Relaxed crystal structures

Ni2Pt2Zn3Ge (P4/mmm), relaxed in r2SCAN:
{"group": "P4/mmm", "cell": {"a": 2.871, "c": 12.687}, "sites": [["Ge", "1a", 0, 0, 0], ["Ni", "2h", 0.5, 0.5, 0.1062], ["Zn", "2g", 0, 0, 0.231], ["Pt", "2h", 0.5, 0.5, 0.3638], ["Zn", "1b", 0, 0, 0.5]]}

Ni2Pt7 (P-31m), relaxed in r2SCAN:
{"group": "P-31m", "cell": {"a": 4.765, "c": 6.665}, "sites": [["Pt", "1a", 0, 0, 0], ["Ni", "2c", "1/3", "2/3", 0], ["Pt", "6k", 0.3385, 0, 0.3215]]}

NiPd2 (P-3m1), relaxed in r2SCAN:
{"group": "P-3m1", "cell": {"a": 2.731, "c": 6.421}, "sites": [["Ni", "1a", 0, 0, 0], ["Pd", "2d", "1/3", "2/3", 0.3173]]}

NiPd3 (P-3m1), relaxed in r2SCAN:
{"group": "P-3m1", "cell": {"a": 5.477, "c": 6.532}, "sites": [["Pd", "1a", 0, 0, 0], ["Ni", "3e", 0.5, 0, 0], ["Pd", "2d", "1/3", "2/3", 0.6862], ["Pd", "6i", 0.1689, 0.8311, 0.3246]]}

Ni2Pd5 (P-3), relaxed in r2SCAN:
{"group": "P-3", "cell": {"a": 7.242, "c": 6.478}, "sites": [["Pd", "1a", 0, 0, 0], ["Ni", "6g", 0.2866, 0.857, 0.0001], ["Pd", "6g", 0.1944, 0.2431, 0.3243], ["Pd", "6g", 0.4755, 0.0959, 0.316], ["Pd", "2d", "1/3", "2/3", 0.317]]}

Ni2PdPt6 (P-31m), relaxed in r2SCAN:
{"group": "P-31m", "cell": {"a": 4.754, "c": 6.668}, "sites": [["Pd", "1a", 0, 0, 0], ["Ni", "2c", "1/3", "2/3", 0], ["Pt", "6k", 0.3388, 0, 0.3205]]}

Ni2Pt7 (I4/mmm), relaxed in r2SCAN:
{"group": "I4/mmm", "cell": {"a": 2.747, "c": 34.257}, "sites": [["Pt", "2a", 0, 0, 0], ["Ni", "4e", 0, 0, 0.1102], ["Pt", "4e", 0, 0, 0.2204], ["Pt", "4e", 0, 0, 0.3393], ["Pt", "4e", 0, 0, 0.4402]]}

Ni2Pt7 (Immm), relaxed in r2SCAN:
{"group": "Immm", "cell": {"a": 2.746, "b": 3.82, "c": 24.823}, "sites": [["Pt", "2a", 0, 0, 0], ["Ni", "4i", 0, 0, 0.1104], ["Pt", "4i", 0, 0, 0.2208], ["Pt", "4i", 0, 0, 0.3368], ["Pt", "4i", 0, 0, 0.4425]]}
